Relaxed structures: Pm-3m HoHg(111) on F-43m SiC(100)

5 cells of HoHg(111) on 12 of SiC(100), with [1-21] along [001]; the film is strained by +0.9% and −2.9% in the plane and +1.0% along its normal. The learned potential PET-MAD placed the film on the substrate, for up to three pairs of terminations. DFT then relaxed up to 6 Å on each side of the interface, with the rest of the substrate held and the rest of the film rigid, and the same atoms of each slab alone.

The interface (108 C, 30 Hg, 30 Ho and 108 Si atoms), relaxed in r2SCAN+rVV10:
276
Lattice="-6.1523 -6.1523 0 6.1523 -12.3046 0 0 0 46.08" pbc="T T F"
C -1.539 -15.346 6.796
C 1.537 -12.27 6.796
C -1.54 -9.193 6.796
C -4.616 -6.117 6.796
C 1.537 -6.117 6.796
C -1.54 -3.041 6.796
Si -0.267 -15.376 7.953
Si 0.263 -12.301 7.955
Si 2.809 -12.3 7.953
Si -2.814 -9.225 7.955
Si -0.267 -9.224 7.953
Si 3.339 -9.225 7.955
Si -5.89 -6.149 7.955
Si -3.343 -6.148 7.953
Si 0.263 -6.149 7.955
Si 2.809 -6.148 7.953
Si -2.813 -3.073 7.955
Si -0.267 -3.072 7.953
C -0.004 -16.916 9.004
C 0.003 -13.84 9.004
C 3.072 -13.84 9.004
C -3.073 -10.764 9.004
C -0.004 -10.764 9.004
C 3.079 -10.764 9.004
C -3.08 -7.688 9.004
C 0.003 -7.688 9.004
C 3.072 -7.688 9.004
C -3.073 -4.612 9.004
C -0.004 -4.612 9.004
C 0.003 -1.536 9.004
Si 1.539 -16.906 10.102
Si 1.539 -13.851 10.104
Si -1.538 -13.829 10.102
Si 4.615 -13.829 10.102
Si -1.537 -10.775 10.104
Si 1.538 -10.753 10.102
Si 4.615 -10.775 10.104
Si -4.614 -7.699 10.104
Si -1.538 -7.677 10.102
Si 1.539 -7.699 10.104
Si -1.538 -4.623 10.104
Si 1.538 -4.601 10.102
C 1.538 -15.379 11.182
C -1.538 -12.303 11.182
C 1.537 -12.303 11.177
C 4.614 -12.303 11.182
C -1.54 -9.227 11.177
C 1.538 -9.227 11.182
C 4.613 -9.227 11.177
C -4.616 -6.151 11.177
C -1.538 -6.151 11.182
C 1.537 -6.151 11.177
C -1.54 -3.075 11.177
C 1.538 -3.075 11.182
Si -0.002 -15.38 12.273
Si 0 -12.304 12.274
Si 3.074 -12.304 12.273
Si -3.076 -9.228 12.274
Si -0.002 -9.228 12.273
Si 3.076 -9.228 12.274
Si -3.078 -6.152 12.273
Si 0 -6.152 12.274
Si 3.074 -6.152 12.273
Si -3.076 -3.076 12.274
Si -0.002 -3.076 12.273
Si 0 0 12.274
C 0 -16.919 13.352
C 0 -13.843 13.352
C 3.076 -13.843 13.352
C -3.076 -10.767 13.352
C 0 -10.767 13.352
C 3.076 -10.767 13.352
C -3.076 -7.69 13.352
C 0 -7.69 13.352
C 3.076 -7.69 13.352
C -3.076 -4.614 13.352
C 0 -4.614 13.352
C 0 -1.538 13.352
Si -1.538 -13.843 14.44
Si 1.538 -13.843 14.44
Si -1.538 -10.767 14.44
Si 1.538 -10.767 14.44
Si 4.614 -10.767 14.44
Si -4.614 -7.69 14.44
Si -1.538 -7.69 14.44
Si 1.538 -7.69 14.44
Si -4.614 -4.614 14.44
Si -1.538 -4.614 14.44
Si 1.538 -4.614 14.44
Si -1.538 -1.538 14.44
C 1.538 -15.381 15.528
C -1.538 -12.305 15.528
C 1.538 -12.305 15.528
C 4.614 -12.305 15.528
C -1.538 -9.228 15.528
C 1.538 -9.228 15.528
C 4.614 -9.228 15.528
C -4.614 -6.152 15.528
C -1.538 -6.152 15.528
C 1.538 -6.152 15.528
C -1.538 -3.076 15.528
C 1.538 -3.076 15.528
Si 0 -15.381 16.615
Si 0 -12.305 16.615
Si 3.076 -12.305 16.615
Si -3.076 -9.229 16.615
Si 0 -9.228 16.615
Si 3.076 -9.229 16.615
Si -3.076 -6.152 16.615
Si 0 -6.152 16.615
Si 3.076 -6.152 16.615
Si -3.076 -3.076 16.615
Si 0 -3.076 16.615
Si 0 0 16.615
C 0 -16.919 17.703
C 0 -13.843 17.703
C 3.076 -13.843 17.703
C -3.076 -10.767 17.703
C 0 -10.767 17.703
C 3.076 -10.767 17.703
C -3.076 -7.69 17.703
C 0 -7.69 17.703
C 3.076 -7.69 17.703
C -3.076 -4.614 17.703
C 0 -4.614 17.703
C 0 -1.538 17.703
Si -1.538 -13.843 18.79
Si 1.538 -13.843 18.79
Si -1.538 -10.767 18.79
Si 1.538 -10.767 18.79
Si 4.614 -10.767 18.79
Si -4.614 -7.69 18.79
Si -1.538 -7.69 18.79
Si 1.538 -7.69 18.79
Si -4.614 -4.614 18.79
Si -1.538 -4.614 18.79
Si 1.538 -4.614 18.79
Si -1.538 -1.538 18.79
C 1.538 -15.381 19.878
C -1.538 -12.305 19.878
C 1.538 -12.305 19.878
C 4.614 -12.305 19.878
C -1.538 -9.228 19.878
C 1.538 -9.228 19.878
C 4.614 -9.228 19.878
C -4.614 -6.152 19.878
C -1.538 -6.152 19.878
C 1.538 -6.152 19.878
C -1.538 -3.076 19.878
C 1.538 -3.076 19.878
Si 0.006 -15.38 20.957
Si -3.074 -12.307 20.976
Si -0.008 -12.31 20.962
Si 3.072 -12.307 20.956
Si -3.07 -9.231 20.977
Si -0.008 -9.219 20.971
Si 3.075 -9.218 20.967
Si -6.142 -6.153 20.96
Si -3.07 -6.152 20.974
Si -0.004 -6.148 20.983
Si -3.078 -3.083 20.965
Si 0.002 -3.086 20.976
C 0.039 -16.914 22.034
C -0.004 -13.852 22.043
C 3.057 -13.85 22.032
C -0.037 -10.766 22.034
C 3.076 -10.763 22.03
C 0.008 -1.542 22.041
C -3.074 -10.773 22.072
C -3.05 -7.689 22.063
C 0.001 -7.679 22.077
C 3.078 -7.684 22.074
C -3.069 -4.616 22.071
C -0.008 -4.619 22.098
Si 1.524 -13.854 23.138
Si 4.595 -13.841 23.091
Si 1.5 -10.766 23.076
Si 4.652 -10.763 23.076
Si -4.595 -7.689 23.121
Si -1.522 -13.858 23.154
Si -1.545 -10.781 23.18
Si -1.524 -7.681 23.189
Si 1.54 -7.685 23.175
Si -4.595 -4.599 23.174
Si -1.561 -4.604 23.201
Si 1.552 -4.627 23.176
C 1.505 -12.29 24.149
C 4.63 -12.304 24.12
C -1.504 -15.419 24.191
C 1.516 -9.263 24.175
C -4.601 -9.219 24.205
C -4.599 -6.166 24.226
C -1.596 -3.012 24.237
C 1.544 -15.36 24.291
C -1.512 -12.336 24.27
C -1.532 -9.229 24.292
C -1.543 -6.153 24.325
C 1.567 -6.152 24.314
Si 3.081 -12.147 25.128
Si 6.129 -12.31 25.244
Si 3.084 -9.429 25.213
Si -0.03 -3.033 25.231
Si 0.045 -9.357 25.347
Si -0.022 -15.551 25.359
Si 3.067 -15.122 25.444
Si 0.043 -12.222 25.353
Si -3.1 -9.092 25.358
Si 3.137 -6.379 25.407
Si -3.12 -6.275 25.406
Si 0.028 -5.974 25.404
C 3.113 -8 26.331
C -0.065 -17.063 26.373
C 3 -13.463 26.432
C 0.004 -4.452 26.441
C 0.212 -10.774 26.514
C -3.258 -7.698 26.544
Hg 0.846 -13.933 27.443
Hg -2.546 -10.802 27.372
Hg 1.121 -7.845 27.398
Hg -2.144 -4.551 27.428
Hg 4.99 -13.291 27.616
Ho 2.274 -11.277 27.68
Ho 1.103 -2.995 27.841
Ho -1.654 -7.912 28.137
Ho 1.123 -17.022 28.22
Ho -1.989 -13.622 28.186
Hg 3.237 -14.777 29.518
Hg -0.311 -11.087 29.488
Hg 0.948 -6.038 29.641
Hg 4.439 -10.02 29.705
Hg -3.991 -7.196 29.858
Ho 1.641 -8.91 30.5
Ho -1.86 -5.109 30.492
Ho 0.559 -13.888 30.551
Ho 5.374 -12.808 30.581
Ho -3.065 -10.279 30.567
Hg -2.347 -13.151 31.524
Hg 1.301 -16.827 31.64
Hg 2.595 -11.792 31.625
Hg -1.141 -8.037 31.569
Hg 0.224 -3.212 31.623
Ho 3.432 -14.682 32.686
Ho -0.26 -10.991 32.686
Ho 4.662 -9.76 32.686
Ho -3.951 -7.299 32.686
Ho 0.971 -6.069 32.686
Hg 0.561 -13.862 33.754
Hg 5.482 -12.631 33.754
Hg -3.131 -10.17 33.754
Hg 1.791 -8.94 33.754
Hg -1.901 -5.248 33.754
Ho 1.399 -16.718 34.82
Ho -2.293 -13.026 34.82
Ho 2.629 -11.796 34.82
Ho -1.062 -8.104 34.82
Ho 0.168 -3.183 34.82
Hg 3.458 -14.656 35.995
Hg -0.234 -10.965 35.995
Hg 4.688 -9.734 35.995
Hg -3.925 -7.273 35.995
Hg 0.997 -6.043 35.995
Ho 0.608 -13.819 37.059
Ho 5.53 -12.589 37.059
Ho -3.083 -10.128 37.059
Ho 1.839 -8.898 37.059
Ho -1.853 -5.206 37.059
Hg 1.435 -16.684 38.364
Hg -2.256 -12.993 38.364
Hg 2.666 -11.762 38.364
Hg -1.026 -8.071 38.364
Hg 0.205 -3.149 38.364
Ho 3.5 -14.617 39.131
Ho -0.192 -10.925 39.131
Ho 4.73 -9.695 39.131
Ho -3.883 -7.234 39.131
Ho 1.039 -6.004 39.131

The strained slab of Pm-3m HoHg(111) alone (30 Hg and 30 Ho atoms), relaxed in r2SCAN+rVV10:
60
Lattice="-6.1523 -6.1523 0 6.1523 -12.3046 0 0 0 25.6" pbc="T T F"
Hg 0.508 -13.924 7.109
Hg 5.423 -12.687 7.109
Hg -3.188 -10.23 7.107
Hg 1.736 -8.998 7.112
Hg -1.951 -5.31 7.11
Ho 1.363 -16.768 7.965
Ho -2.328 -13.069 7.964
Ho 2.584 -11.841 7.969
Ho -1.105 -8.155 7.968
Ho 0.128 -3.223 7.964
Hg 3.418 -14.711 8.937
Hg -0.274 -11.019 8.948
Hg 4.649 -9.789 8.93
Hg -3.964 -7.328 8.944
Hg 0.957 -6.098 8.929
Ho 0.556 -13.879 10.078
Ho 5.476 -12.64 10.078
Ho -3.14 -10.185 10.078
Ho 1.792 -8.946 10.078
Ho -1.899 -5.258 10.078
Hg 1.394 -16.735 11.179
Hg -2.297 -13.041 11.18
Hg 2.621 -11.81 11.176
Hg -1.069 -8.121 11.176
Hg 0.161 -3.196 11.18
Ho 3.452 -14.67 12.197
Ho -0.239 -10.979 12.197
Ho 4.683 -9.749 12.197
Ho -3.93 -7.288 12.197
Ho 0.992 -6.057 12.197
Hg 0.581 -13.85 13.265
Hg 5.503 -12.62 13.265
Hg -3.11 -10.159 13.265
Hg 1.812 -8.928 13.265
Hg -1.88 -5.237 13.265
Ho 1.42 -16.706 14.332
Ho -2.272 -13.015 14.332
Ho 2.65 -11.784 14.332
Ho -1.041 -8.093 14.332
Ho 0.189 -3.171 14.332
Hg 3.479 -14.645 15.506
Hg -0.213 -10.953 15.506
Hg 4.709 -9.723 15.506
Hg -3.904 -7.262 15.506
Hg 1.018 -6.031 15.506
Ho 0.629 -13.808 16.57
Ho 5.551 -12.578 16.57
Ho -3.062 -10.117 16.57
Ho 1.86 -8.886 16.57
Ho -1.832 -5.195 16.57
Hg 1.456 -16.673 17.875
Hg -2.235 -12.981 17.875
Hg 2.687 -11.751 17.875
Hg -1.005 -8.059 17.875
Hg 0.226 -3.138 17.875
Ho 3.521 -14.605 18.642
Ho -0.171 -10.914 18.642
Ho 4.751 -9.683 18.642
Ho -3.862 -7.222 18.642
Ho 1.06 -5.992 18.642
